Relaxed point defects in Ti3AuCl5 (Cm)

Each is one defect in a periodic cell, named by the atoms that it adds and removes. Nearby atoms may have rearranged, and its site needn't be the most stable one. Unless it was free, the lattice is the bulk crystal's, which may come from another functional.

One interstitial Ti atom (Au6Cl30Ti19, charge +2, atomic moments summing to 1.7 μB), loosely relaxed in r2SCAN+rVV10:
55
Lattice="0 -9.7417 0 -6.5631 -4.8709 -6.1594 3.7453 0 -12.3102" pbc="T T T"
Cl -2.793 -11.362 -16.921
Cl -2.781 -8.122 -16.922
Au -3.14 -4.892 -16.571
Ti -0.815 -4.883 -15.478
Cl -1.917 -12.991 -13.898
Cl 0.892 -11.37 -13.95
Cl -1.87 -9.746 -13.87
Cl 0.901 -8.105 -13.948
Cl -1.915 -6.498 -13.912
Cl 0.98 -4.857 -13.835
Ti 2.815 -8.055 -12.388
Ti 2.801 -1.694 -12.401
Ti -2.829 -11.328 -12.288
Ti 0.011 -9.729 -12.3
Ti -2.832 -8.153 -12.28
Ti -0.013 -6.502 -12.295
Ti 2.873 -4.86 -12.327
Ti -0.012 -3.224 -12.271
Ti -2.865 -4.879 -12.241
Cl -4.713 -11.351 -10.733
Cl -4.725 -8.124 -10.737
Cl 0.954 -8.097 -10.726
Cl -1.888 -6.505 -10.699
Cl -1.904 -3.229 -10.698
Cl 0.947 -1.629 -10.71
Au -4.752 -4.881 -10.355
Au 0.968 -4.875 -10.385
Au -1.867 -9.748 -10.347
Cl -3.772 -13.005 -7.821
Cl -0.911 -11.359 -7.815
Cl -3.722 -9.744 -7.821
Cl -0.914 -8.137 -7.833
Cl -3.75 -6.484 -7.822
Cl 1.9 -6.491 -7.775
Cl -0.904 -4.861 -7.81
Cl 1.893 -3.247 -7.786
Cl 1.882 -9.741 -7.717
Ti -4.713 -11.329 -6.258
Ti -4.699 -8.147 -6.252
Ti -1.809 -6.496 -6.257
Ti -1.869 -9.753 -6.217
Ti 0.933 -8.102 -6.17
Ti -4.739 -4.887 -6.204
Ti 0.944 -4.876 -6.19
Ti -1.854 -3.245 -6.238
Ti 0.942 -1.634 -6.184
Cl -3.695 -6.581 -4.672
Cl -3.743 -3.183 -4.667
Cl -0.957 -8.127 -4.626
Cl -0.948 -1.626 -4.626
Au -3.748 -9.751 -4.292
Au -0.956 -4.872 -4.278
Cl -0.018 -6.468 -1.694
Cl -0.003 -3.275 -1.701
Cl -0.035 -9.747 -1.636

One interstitial Ti atom (Au6Cl30Ti19, charge +4), relaxed in r2SCAN+rVV10:
55
Lattice="0 -9.7417 0 -6.5631 -4.8709 -6.1594 3.7453 0 -12.3102" pbc="T T T"
Cl -2.836 -11.375 -16.892
Cl -2.845 -8.129 -16.821
Au -2.875 -4.847 -16.527
Ti -0.967 -8.124 -15.144
Cl 1.078 -8.099 -13.981
Cl -1.964 -6.338 -13.958
Cl -1.887 -12.98 -13.92
Cl 0.954 -11.365 -13.94
Cl -1.97 -9.857 -13.915
Cl 0.953 -4.849 -13.91
Ti -0.016 -9.686 -12.398
Ti -2.799 -8.078 -12.403
Ti -0.008 -6.5 -12.392
Ti -2.874 -11.418 -12.322
Ti 2.872 -8.113 -12.324
Ti 2.8 -4.887 -12.307
Ti -2.88 -4.801 -12.289
Ti 0.016 -3.24 -12.335
Ti 2.813 -1.624 -12.319
Cl -4.672 -8.108 -10.796
Cl 0.923 -8.104 -10.799
Cl -1.875 -6.482 -10.792
Cl 0.91 -1.597 -10.792
Cl -4.704 -11.334 -10.737
Cl -1.861 -3.231 -10.744
Au -1.885 -9.716 -10.489
Au -4.7 -4.873 -10.379
Au 0.89 -4.896 -10.419
Cl -0.953 -11.364 -7.757
Cl -0.943 -8.093 -7.782
Cl 1.83 -6.486 -7.772
Cl 1.841 -3.236 -7.806
Cl -3.747 -13.017 -7.743
Cl -3.728 -9.76 -7.696
Cl 1.841 -9.714 -7.732
Cl -3.748 -6.519 -7.682
Cl -0.961 -4.859 -7.704
Ti -4.733 -11.411 -6.193
Ti -1.807 -9.705 -6.178
Ti 0.928 -8.096 -6.162
Ti 0.921 -4.854 -6.169
Ti 0.923 -1.617 -6.183
Ti -4.65 -8.182 -6.096
Ti -1.851 -6.496 -6.145
Ti -4.697 -4.876 -6.123
Ti -1.879 -3.237 -6.132
Cl -0.908 -8.113 -4.574
Cl -3.77 -3.262 -4.559
Cl -0.903 -1.618 -4.568
Cl -3.734 -6.505 -4.491
Au -3.604 -10.024 -4.216
Au -0.923 -4.856 -4.216
Cl 0.04 -9.77 -1.564
Cl 0.014 -6.479 -1.632
Cl 0.036 -3.262 -1.544

One interstitial Ti atom (Au6Cl30Ti19, charge -2), loosely relaxed in r2SCAN+rVV10:
55
Lattice="0 -9.7417 0 -6.5631 -4.8709 -6.1594 3.7453 0 -12.3102" pbc="T T T"
Cl -2.782 -11.412 -16.93
Ti -1.388 -7.294 -16.749
Au -2.781 -4.942 -16.574
Cl -3.379 -8.357 -16.469
Cl -1.87 -13.026 -13.927
Cl 0.939 -11.396 -13.899
Cl -1.868 -9.77 -13.878
Cl 0.934 -8.158 -13.931
Cl -1.867 -6.535 -13.906
Cl 0.939 -4.875 -13.741
Ti -2.809 -11.402 -12.324
Ti -0.012 -9.74 -12.306
Ti -2.808 -8.138 -12.295
Ti 2.795 -8.141 -12.305
Ti -0.026 -6.567 -12.286
Ti -2.814 -4.887 -12.298
Ti 2.877 -4.847 -12.281
Ti -0.044 -3.246 -12.269
Ti 2.854 -1.86 -12.237
Cl -4.686 -11.407 -10.75
Cl 0.954 -8.167 -10.711
Cl -4.67 -8.112 -10.719
Cl -1.898 -6.527 -10.721
Cl -1.905 -3.266 -10.706
Cl 0.883 -1.615 -10.726
Au -1.891 -9.774 -10.365
Au 0.815 -4.989 -10.359
Au -4.697 -4.872 -10.348
Cl -3.633 -9.9 -7.963
Cl -3.677 -6.437 -7.93
Cl -3.739 -13.051 -7.803
Cl -0.869 -11.387 -7.806
Cl -0.902 -8.103 -7.824
Cl 1.901 -6.509 -7.783
Cl 1.905 -9.76 -7.74
Cl -0.895 -4.883 -7.724
Cl 1.856 -3.237 -7.677
Ti -4.653 -8.17 -6.618
Ti -4.675 -11.346 -6.267
Ti -1.847 -9.75 -6.252
Ti 0.957 -8.141 -6.185
Ti -1.926 -6.497 -6.175
Ti -1.847 -3.221 -6.2
Ti -4.524 -5.012 -6.099
Ti 0.987 -4.884 -6.145
Ti 0.95 -1.608 -6.142
Cl -0.925 -8.141 -4.631
Cl -3.728 -3.146 -4.648
Cl -0.962 -1.58 -4.609
Au -3.809 -9.61 -4.381
Au -0.799 -4.809 -4.255
Cl -3.255 -6.056 -4.151
Cl -0.105 -3.311 -1.769
Cl -0.015 -6.533 -1.654
Cl 0.038 -9.839 -1.486

One interstitial Ti atom (Au6Cl30Ti19, charge +3, atomic moments summing to 0.9 μB), relaxed in r2SCAN+rVV10:
55
Lattice="0 -9.7417 0 -6.5631 -4.8709 -6.1594 3.7453 0 -12.3102" pbc="T T T"
Cl -2.817 -11.371 -16.903
Cl -2.876 -8.147 -16.908
Au -2.823 -4.871 -16.545
Ti -1.02 -8.08 -15.347
Cl -1.895 -12.977 -13.883
Cl 0.92 -11.354 -13.913
Cl -1.916 -9.798 -13.856
Cl 0.991 -8.115 -13.945
Cl -1.931 -6.367 -13.892
Cl 0.912 -4.856 -13.88
Ti -2.842 -11.407 -12.274
Ti 0.001 -9.745 -12.285
Ti -2.804 -8.085 -12.301
Ti 2.858 -8.125 -12.326
Ti 0.017 -6.505 -12.307
Ti 2.78 -4.908 -12.329
Ti -2.873 -4.803 -12.25
Ti -0.003 -3.225 -12.287
Ti 2.802 -1.613 -12.338
Cl -4.714 -11.341 -10.715
Cl -4.707 -8.111 -10.745
Cl 0.956 -8.122 -10.734
Cl -1.872 -6.471 -10.722
Cl -1.88 -3.235 -10.686
Cl 0.95 -1.61 -10.719
Au -1.893 -9.729 -10.383
Au -4.726 -4.866 -10.354
Au 0.92 -4.882 -10.369
Cl -3.745 -13.012 -7.803
Cl -0.922 -11.361 -7.788
Cl -3.728 -9.769 -7.759
Cl -0.913 -8.098 -7.815
Cl -3.748 -6.507 -7.756
Cl 1.875 -3.237 -7.763
Cl 1.872 -9.714 -7.716
Cl 1.873 -6.476 -7.748
Cl -0.924 -4.85 -7.743
Ti -4.737 -11.419 -6.237
Ti -1.811 -9.709 -6.22
Ti -4.653 -8.176 -6.162
Ti 0.938 -8.093 -6.155
Ti -1.833 -6.487 -6.197
Ti -4.702 -4.861 -6.186
Ti 0.924 -4.858 -6.156
Ti -1.873 -3.231 -6.174
Ti 0.932 -1.612 -6.168
Cl -0.936 -8.11 -4.603
Cl -3.718 -6.472 -4.585
Cl -3.767 -3.262 -4.599
Cl -0.933 -1.609 -4.583
Au -3.6 -10.038 -4.252
Au -0.944 -4.857 -4.233
Cl -0.024 -6.494 -1.661
Cl 0.009 -9.762 -1.604
Cl -0.001 -3.27 -1.601

One interstitial Ti atom (Au6Cl30Ti19, charge +1, atomic moments summing to 0.8 μB), loosely relaxed in r2SCAN+rVV10:
55
Lattice="0 -9.7417 0 -6.5631 -4.8709 -6.1594 3.7453 0 -12.3102" pbc="T T T"
Cl -2.825 -11.378 -16.929
Cl -2.783 -8.118 -16.913
Au -3.045 -4.867 -16.619
Ti -0.777 -4.923 -15.427
Cl 0.864 -8.096 -13.978
Cl -1.909 -12.989 -13.919
Cl 0.902 -11.358 -13.95
Cl -1.886 -9.747 -13.888
Cl -1.942 -6.491 -13.918
Cl 1.013 -4.855 -13.834
Ti 2.74 -8.054 -12.408
Ti 2.806 -1.67 -12.382
Ti -2.829 -11.345 -12.299
Ti -0.014 -9.728 -12.32
Ti -2.839 -8.147 -12.292
Ti -0.055 -6.492 -12.322
Ti -2.863 -4.86 -12.263
Ti 2.878 -4.84 -12.324
Ti -0.015 -3.225 -12.29
Cl 0.913 -8.098 -10.755
Cl -4.711 -11.349 -10.737
Cl -4.726 -8.13 -10.741
Cl -1.909 -6.49 -10.715
Cl -1.899 -3.235 -10.711
Cl 0.942 -1.607 -10.731
Au -1.877 -9.745 -10.36
Au -4.736 -4.875 -10.357
Au 0.954 -4.875 -10.402
Cl -3.762 -13.007 -7.81
Cl -0.917 -11.361 -7.808
Cl -3.717 -9.745 -7.813
Cl -0.917 -8.136 -7.824
Cl -3.74 -6.505 -7.817
Cl 1.891 -6.489 -7.785
Cl -0.911 -4.867 -7.797
Cl 1.877 -3.253 -7.793
Cl 1.883 -9.732 -7.732
Ti -4.706 -11.33 -6.241
Ti -1.869 -9.748 -6.207
Ti -4.693 -8.152 -6.236
Ti 0.939 -8.103 -6.173
Ti -1.82 -6.5 -6.234
Ti -4.686 -4.931 -6.184
Ti 0.937 -4.881 -6.189
Ti -1.852 -3.254 -6.218
Ti 0.953 -1.628 -6.186
Cl -0.943 -8.136 -4.612
Cl -3.688 -6.603 -4.633
Cl -3.74 -3.192 -4.622
Cl -0.942 -1.626 -4.619
Au -3.75 -9.761 -4.269
Au -0.946 -4.881 -4.257
Cl -0.006 -6.459 -1.691
Cl 0.009 -3.257 -1.692
Cl -0.014 -9.733 -1.622

One interstitial Ti atom (Au6Cl30Ti19, charge -1, atomic moments summing to 2.5 μB), loosely relaxed in r2SCAN+rVV10:
55
Lattice="0 -9.7417 0 -6.5631 -4.8709 -6.1594 3.7453 0 -12.3102" pbc="T T T"
Cl -2.799 -11.448 -16.909
Ti -1.35 -7.226 -16.656
Cl -3.363 -8.369 -16.568
Au -2.822 -4.951 -16.531
Cl -1.886 -13.029 -13.952
Cl -1.856 -6.555 -13.966
Cl 0.921 -11.403 -13.906
Cl -1.876 -9.777 -13.897
Cl 0.927 -8.186 -13.944
Cl 0.921 -4.877 -13.776
Ti -2.811 -11.404 -12.339
Ti -0.032 -9.772 -12.311
Ti -2.812 -8.151 -12.315
Ti 2.799 -8.152 -12.333
Ti -0.021 -6.571 -12.308
Ti -2.819 -4.892 -12.323
Ti 2.815 -4.937 -12.293
Ti -0.071 -3.261 -12.283
Ti 2.779 -1.819 -12.232
Cl -4.678 -11.389 -10.756
Cl 0.941 -8.182 -10.724
Cl -4.662 -8.104 -10.724
Cl -1.903 -6.528 -10.745
Cl -1.927 -3.276 -10.718
Cl 0.842 -1.638 -10.717
Au -1.9 -9.778 -10.378
Au 0.805 -4.993 -10.372
Au -4.682 -4.867 -10.364
Cl -3.647 -9.868 -7.962
Cl -3.743 -13.056 -7.785
Cl -0.88 -11.37 -7.809
Cl 1.901 -9.754 -7.763
Cl -0.901 -8.094 -7.83
Cl 1.897 -6.494 -7.799
Cl -3.674 -6.449 -7.848
Cl -0.887 -4.849 -7.737
Cl 1.861 -3.234 -7.719
Ti -4.65 -8.186 -6.525
Ti -4.678 -11.349 -6.243
Ti -1.839 -9.733 -6.239
Ti 0.962 -8.126 -6.195
Ti -1.83 -6.476 -6.165
Ti 0.992 -4.871 -6.162
Ti -1.844 -3.198 -6.187
Ti 0.964 -1.604 -6.156
Ti -4.557 -5.011 -6.051
Cl -0.894 -8.142 -4.61
Cl -3.721 -3.145 -4.61
Cl -0.938 -1.57 -4.589
Au -3.798 -9.603 -4.349
Cl -3.169 -6.043 -4.168
Au -0.755 -4.771 -4.245
Cl -0.009 -6.54 -1.669
Cl -0.094 -3.322 -1.691
Cl 0.05 -9.851 -1.484

One interstitial Cl atom (Au6Cl31Ti18, charge +1), relaxed in r2SCAN+rVV10:
55
Lattice="0 -9.7417 0 -6.5631 -4.8709 -6.1594 3.7453 0 -12.3102" pbc="T T T"
Cl -2.802 -11.433 -16.997
Cl -2.85 -8.178 -16.99
Au -2.818 -4.917 -16.612
Cl 0.966 -8.201 -14.062
Cl -1.909 -13.032 -13.996
Cl 0.94 -11.425 -14.003
Cl -1.894 -9.77 -13.966
Cl -1.916 -6.549 -14.015
Cl 0.955 -4.931 -14.033
Ti -0.004 -6.613 -12.486
Ti 2.909 -4.94 -12.477
Ti -2.851 -11.37 -12.407
Ti 0.009 -9.767 -12.431
Ti 2.846 -8.184 -12.432
Ti -2.854 -4.945 -12.405
Ti 0.002 -3.303 -12.407
Ti 2.866 -1.662 -12.449
Ti -2.772 -8.155 -12.337
Cl 1.075 -5.116 -10.984
Cl 0.959 -8.176 -10.864
Cl -2.066 -3.289 -10.893
Cl 1.037 -1.552 -10.891
Cl -1.813 -6.498 -10.807
Cl -4.67 -11.409 -10.741
Cl -4.627 -8.15 -10.704
Au -1.832 -9.799 -10.436
Au -4.671 -4.911 -10.37
Au -0.014 -3.507 -9.481
Cl -3.686 -13.045 -7.785
Cl -3.701 -9.79 -7.751
Cl 1.823 -9.788 -7.756
Cl -3.707 -6.542 -7.778
Cl 1.821 -6.509 -7.78
Cl -0.938 -11.388 -7.678
Cl -0.946 -8.164 -7.75
Cl 1.885 -3.27 -7.676
Cl -0.954 -4.933 -7.567
Ti -4.659 -11.424 -6.22
Ti -4.683 -8.165 -6.207
Ti 0.931 -8.152 -6.162
Ti -4.669 -4.919 -6.196
Ti -1.883 -9.766 -6.117
Ti -1.898 -6.593 -6.111
Ti 0.961 -4.91 -6.085
Ti -1.886 -3.273 -6.078
Ti 0.95 -1.644 -6.106
Cl -0.924 -8.17 -4.552
Cl -3.793 -6.555 -4.59
Cl -3.784 -3.294 -4.589
Cl -0.942 -1.646 -4.529
Au -3.798 -9.798 -4.247
Au -0.949 -4.934 -4.181
Cl 0.07 -9.792 -1.669
Cl 0.072 -6.576 -1.719
Cl 0.061 -3.286 -1.723

One interstitial Cl atom (Au6Cl31Ti18, charge -1), loosely relaxed in r2SCAN+rVV10:
55
Lattice="0 -9.7417 0 -6.5631 -4.8709 -6.1594 3.7453 0 -12.3102" pbc="T T T"
Cl -2.743 -11.434 -16.976
Cl -2.742 -8.049 -16.977
Au -2.837 -4.88 -16.902
Cl -1.09 -4.868 -15.401
Cl 0.807 -11.397 -13.943
Cl 0.812 -8.083 -13.945
Cl -1.924 -9.743 -13.74
Cl -1.965 -12.863 -13.566
Cl -1.962 -6.627 -13.567
Cl 0.99 -4.87 -13.639
Ti 2.744 -8.131 -12.46
Ti 2.734 -1.621 -12.466
Ti 0.005 -9.74 -12.272
Ti 2.89 -4.869 -12.285
Ti -0.005 -6.509 -12.176
Ti -0.007 -3.231 -12.172
Ti -2.859 -11.301 -12.109
Ti -2.86 -8.185 -12.101
Ti -2.818 -4.875 -12.118
Cl -4.798 -11.358 -10.661
Cl -4.8 -8.127 -10.665
Cl 1.01 -8.142 -10.714
Cl 1.004 -1.599 -10.711
Cl -1.866 -6.518 -10.554
Cl -1.868 -3.228 -10.557
Au -4.78 -4.879 -10.309
Au 1.036 -4.876 -10.285
Au -1.819 -9.753 -10.222
Cl -3.727 -12.962 -7.984
Cl -3.726 -6.522 -7.976
Cl -0.834 -11.34 -7.859
Cl -3.717 -9.74 -7.904
Cl -0.833 -8.143 -7.868
Cl -0.839 -4.87 -7.842
Cl 1.929 -6.488 -7.683
Cl 1.923 -3.254 -7.69
Cl 1.974 -9.743 -7.647
Ti -4.683 -11.342 -6.37
Ti -4.684 -8.142 -6.362
Ti -1.821 -6.516 -6.358
Ti -4.627 -4.868 -6.401
Ti -1.825 -3.223 -6.351
Ti -1.859 -9.738 -6.283
Ti 0.944 -8.119 -6.14
Ti 0.917 -4.873 -6.135
Ti 0.946 -1.619 -6.146
Cl -3.665 -6.588 -4.923
Cl -3.669 -3.156 -4.925
Cl -0.989 -8.118 -4.677
Cl -0.992 -1.623 -4.675
Au -3.772 -9.748 -4.373
Au -1.07 -4.876 -4.321
Cl -0.052 -9.746 -1.761
Cl -0.068 -6.465 -1.709
Cl -0.062 -3.276 -1.718

One interstitial Cl atom (Au6Cl31Ti18, charge -3), loosely relaxed in r2SCAN+rVV10:
55
Lattice="0 -9.7417 0 -6.5631 -4.8709 -6.1594 3.7453 0 -12.3102" pbc="T T T"
Cl -2.795 -11.328 -16.976
Cl -2.793 -8.17 -16.93
Au -2.741 -4.845 -16.511
Cl -2.577 -12.885 -14.461
Cl 1.451 -5.247 -14.37
Cl -1.852 -6.809 -14.151
Cl 1.033 -8.327 -14.007
Cl -1.856 -9.865 -13.833
Cl 0.874 -11.524 -13.742
Cl -0.714 -4.5 -13.062
Ti 0.166 -6.637 -12.51
Ti 2.945 -4.9 -12.429
Ti -2.943 -4.518 -12.357
Ti -2.891 -11.519 -12.332
Ti -2.845 -8.16 -12.338
Ti 2.867 -8.14 -12.347
Ti 2.885 -1.612 -12.275
Ti 0.13 -9.757 -12.235
Ti -0.236 -2.706 -11.767
Cl -1.876 -6.405 -10.919
Cl -4.765 -11.311 -10.724
Cl -4.671 -8.107 -10.697
Cl 1.006 -8.045 -10.736
Au -1.857 -9.795 -10.454
Au 0.992 -4.87 -10.517
Au -4.76 -4.9 -10.387
Cl -2.133 -3.211 -10.42
Cl 1.163 -1.409 -10.437
Cl -0.986 -8.124 -7.765
Cl -3.735 -6.496 -7.793
Cl 1.838 -3.245 -7.75
Cl -3.727 -13.018 -7.715
Cl -0.982 -11.356 -7.733
Cl -3.725 -9.751 -7.738
Cl 1.682 -6.389 -7.735
Cl -0.978 -4.848 -7.727
Cl 1.722 -9.779 -7.622
Ti -4.676 -8.13 -6.182
Ti -1.896 -6.506 -6.175
Ti -4.613 -11.377 -6.136
Ti -1.91 -9.738 -6.115
Ti 0.841 -8.075 -6.115
Ti -4.664 -4.895 -6.148
Ti 0.865 -4.791 -6.13
Ti -1.878 -3.238 -6.125
Ti 0.84 -1.689 -6.111
Cl -3.759 -6.529 -4.608
Cl -0.991 -8.102 -4.54
Cl -3.746 -3.27 -4.538
Cl -0.998 -1.627 -4.507
Au -3.783 -9.743 -4.158
Au -0.965 -4.882 -4.224
Cl 0.048 -9.789 -1.583
Cl 0.216 -6.601 -1.618
Cl 0.053 -3.21 -1.639

One interstitial Cl atom (Au6Cl31Ti18, charge -2, atomic moments summing to 2.4 μB), loosely relaxed in r2SCAN+rVV10:
55
Lattice="0 -9.7417 0 -6.5631 -4.8709 -6.1594 3.7453 0 -12.3102" pbc="T T T"
Cl -2.777 -11.366 -16.959
Cl -2.785 -8.198 -16.921
Au -2.711 -4.835 -16.507
Cl -2.591 -12.842 -14.398
Cl 1.473 -5.254 -14.384
Cl -1.945 -6.727 -14.125
Cl 1.013 -8.296 -14.001
Cl -1.867 -9.813 -13.857
Cl 0.902 -11.497 -13.727
Cl -0.693 -4.445 -13.101
Ti 0.193 -6.557 -12.507
Ti 2.972 -4.959 -12.446
Ti -2.957 -4.654 -12.419
Ti -2.934 -11.433 -12.336
Ti -2.865 -8.158 -12.333
Ti 2.883 -8.16 -12.345
Ti 2.898 -1.6 -12.256
Ti 0.069 -9.726 -12.247
Ti -0.126 -2.759 -11.694
Cl -1.855 -6.429 -10.909
Cl 1 -8.028 -10.753
Cl -4.783 -11.332 -10.713
Cl -4.703 -8.109 -10.689
Au 1.02 -4.859 -10.493
Cl -2.152 -3.24 -10.515
Au -1.88 -9.782 -10.42
Au -4.757 -4.891 -10.379
Cl 1.194 -1.343 -10.41
Cl -0.988 -8.124 -7.776
Cl -3.738 -6.51 -7.799
Cl -3.709 -13.027 -7.735
Cl -0.989 -11.375 -7.747
Cl -3.717 -9.758 -7.745
Cl 1.686 -9.764 -7.656
Cl 1.659 -6.377 -7.719
Cl -0.995 -4.855 -7.725
Cl 1.8 -3.253 -7.737
Ti -4.665 -8.147 -6.181
Ti -1.904 -6.511 -6.173
Ti -4.65 -4.894 -6.154
Ti -4.594 -11.393 -6.138
Ti -1.893 -9.75 -6.124
Ti 0.84 -8.088 -6.123
Ti 0.832 -4.815 -6.115
Ti -1.879 -3.251 -6.126
Ti 0.836 -1.658 -6.108
Cl -3.764 -6.543 -4.598
Cl -0.991 -8.11 -4.54
Cl -3.731 -3.28 -4.523
Cl -1.001 -1.637 -4.5
Au -3.766 -9.756 -4.167
Au -0.968 -4.896 -4.225
Cl 0.051 -9.789 -1.601
Cl 0.24 -6.636 -1.634
Cl 0.062 -3.207 -1.645

Au in place of one Ti atom (Au7Cl30Ti17, charge +1, atomic moments summing to 1.8 μB), loosely relaxed in r2SCAN+rVV10:
54
Lattice="0 -9.7417 0 -6.5631 -4.8709 -6.1594 3.7453 0 -12.3102" pbc="T T T"
Cl -2.864 -11.311 -16.899
Cl -2.831 -8.073 -16.88
Au -2.848 -4.855 -16.515
Cl -1.858 -12.998 -13.939
Cl 0.929 -11.344 -13.926
Cl -1.867 -9.731 -13.91
Cl 0.914 -8.108 -13.941
Cl -1.883 -6.496 -13.94
Cl 0.906 -4.846 -13.877
Ti -2.762 -11.367 -12.343
Ti -0.013 -9.74 -12.32
Ti -2.829 -8.132 -12.33
Ti 2.771 -8.114 -12.304
Ti -0.018 -6.485 -12.333
Ti -2.797 -4.872 -12.33
Ti 2.746 -4.814 -12.285
Ti -0.003 -3.225 -12.313
Ti 2.786 -1.584 -12.314
Cl -4.624 -11.399 -10.78
Cl -4.748 -8.133 -10.788
Cl -1.902 -6.516 -10.764
Cl 0.899 -8.109 -10.734
Cl -1.874 -3.251 -10.746
Cl 0.924 -1.603 -10.727
Au -1.884 -9.758 -10.374
Au -4.652 -4.85 -10.38
Au 0.879 -4.874 -10.364
Cl -0.769 -5.02 -8.062
Cl -3.818 -12.953 -7.778
Cl 1.913 -9.746 -7.768
Cl -0.912 -8.153 -7.828
Cl 1.964 -6.529 -7.797
Cl -3.722 -6.394 -7.766
Cl 1.839 -3.243 -7.761
Cl -0.959 -11.339 -7.748
Cl -3.776 -9.688 -7.74
Ti -4.733 -11.332 -6.176
Ti -1.859 -9.691 -6.182
Ti 0.977 -8.128 -6.208
Ti -4.69 -8.028 -6.162
Ti -1.703 -6.479 -6.248
Ti 0.906 -4.992 -6.225
Ti -4.765 -4.777 -6.163
Ti 0.922 -1.541 -6.177
Au -1.531 -3.764 -5.607
Cl -0.9 -8.118 -4.619
Cl -3.678 -6.391 -4.628
Cl -3.877 -3.18 -4.54
Cl -0.888 -1.465 -4.53
Au -3.754 -9.707 -4.265
Au -0.645 -5.32 -3.807
Cl -0.039 -9.715 -1.578
Cl -0.047 -6.455 -1.591
Cl -0.018 -3.197 -1.588

Au in place of one Ti atom (Au7Cl30Ti17, charge +3), loosely relaxed in r2SCAN+rVV10:
54
Lattice="0 -9.7417 0 -6.5631 -4.8709 -6.1594 3.7453 0 -12.3102" pbc="T T T"
Cl -2.753 -11.405 -16.969
Cl -2.751 -8.073 -16.97
Au -3.368 -4.845 -16.111
Cl -1.856 -12.998 -13.926
Cl 0.892 -11.396 -13.934
Cl -1.88 -9.746 -13.911
Cl 0.888 -8.09 -13.944
Cl -1.856 -6.499 -13.917
Cl 0.995 -4.865 -13.895
Ti -0.007 -9.742 -12.351
Ti 2.732 -8.201 -12.372
Ti 2.735 -1.528 -12.37
Ti -2.797 -11.379 -12.343
Ti -2.8 -8.114 -12.332
Ti 0 -6.452 -12.343
Ti -2.772 -4.873 -12.306
Ti 2.877 -4.87 -12.326
Ti -0.005 -3.282 -12.332
Cl 0.888 -8.1 -10.785
Cl 0.901 -1.637 -10.779
Cl -4.652 -11.352 -10.743
Cl -4.66 -8.14 -10.747
Cl -1.851 -6.495 -10.744
Cl -1.855 -3.251 -10.743
Au -1.866 -9.751 -10.413
Au -4.645 -4.884 -10.378
Au 0.995 -4.873 -10.4
Cl -0.856 -11.339 -7.791
Cl -3.679 -9.748 -7.779
Cl -0.845 -8.167 -7.797
Cl 1.906 -6.491 -7.785
Cl 1.902 -3.266 -7.79
Cl -3.671 -12.977 -7.716
Cl 1.914 -9.75 -7.721
Cl -3.663 -6.524 -7.729
Cl -0.924 -4.873 -7.7
Ti -4.539 -11.322 -6.189
Ti -1.841 -9.748 -6.178
Ti -4.536 -8.169 -6.188
Ti 1.007 -8.096 -6.16
Ti -1.78 -6.635 -6.203
Ti 0.97 -4.88 -6.165
Ti -1.789 -3.123 -6.179
Ti 1.001 -1.661 -6.174
Au -5.312 -4.882 -5.521
Cl -0.856 -8.16 -4.605
Cl -3.6 -6.606 -4.579
Cl -3.609 -3.124 -4.557
Cl -0.853 -1.594 -4.598
Au -0.979 -4.89 -4.309
Au -3.704 -9.738 -4.209
Cl -0.184 -9.735 -1.779
Cl 0.069 -6.517 -1.587
Cl 0.067 -3.213 -1.584

Au in place of one Ti atom (Au7Cl30Ti17, charge -1, atomic moments summing to 1.7 μB), loosely relaxed in r2SCAN+rVV10:
54
Lattice="0 -9.7417 0 -6.5631 -4.8709 -6.1594 3.7453 0 -12.3102" pbc="T T T"
Cl -2.874 -11.311 -16.869
Cl -2.839 -8.071 -16.867
Au -2.828 -4.852 -16.515
Cl -1.856 -13.016 -13.949
Cl 0.931 -11.345 -13.919
Cl -1.864 -9.735 -13.914
Cl 0.921 -8.112 -13.94
Cl -1.88 -6.505 -13.942
Cl 0.908 -4.853 -13.881
Ti -2.739 -11.389 -12.341
Ti -0.014 -9.741 -12.309
Ti -2.839 -8.137 -12.33
Ti 2.774 -8.101 -12.29
Ti -0.012 -6.497 -12.33
Ti -2.811 -4.88 -12.329
Ti 2.747 -4.82 -12.277
Ti 0 -3.234 -12.308
Ti 2.786 -1.584 -12.3
Cl -4.609 -11.399 -10.777
Cl -4.741 -8.143 -10.76
Cl -1.909 -6.524 -10.77
Cl 0.898 -8.11 -10.718
Cl -1.876 -3.271 -10.742
Cl 0.923 -1.609 -10.718
Au -1.878 -9.764 -10.362
Au -4.67 -4.879 -10.397
Au 0.872 -4.885 -10.354
Cl -0.741 -5.038 -8.142
Cl -3.826 -12.933 -7.796
Cl -1 -11.296 -7.812
Cl 1.898 -9.771 -7.767
Cl -0.912 -8.123 -7.824
Cl 1.975 -6.526 -7.797
Cl -3.73 -6.406 -7.773
Cl 1.851 -3.241 -7.781
Cl -3.781 -9.687 -7.728
Ti -4.765 -11.344 -6.168
Ti -1.84 -9.674 -6.188
Ti 0.986 -8.122 -6.208
Ti -4.706 -8.036 -6.152
Ti -1.725 -6.43 -6.241
Ti 0.9 -4.963 -6.218
Ti -4.708 -4.779 -6.157
Ti 0.87 -1.613 -6.183
Au -1.474 -3.73 -5.669
Cl -0.887 -8.1 -4.629
Cl -3.682 -6.403 -4.607
Cl -3.852 -3.156 -4.523
Cl -0.924 -1.427 -4.486
Au -3.749 -9.705 -4.268
Au -0.664 -5.31 -3.846
Cl -0.021 -9.713 -1.56
Cl -0.058 -6.448 -1.586
Cl -0.025 -3.196 -1.584
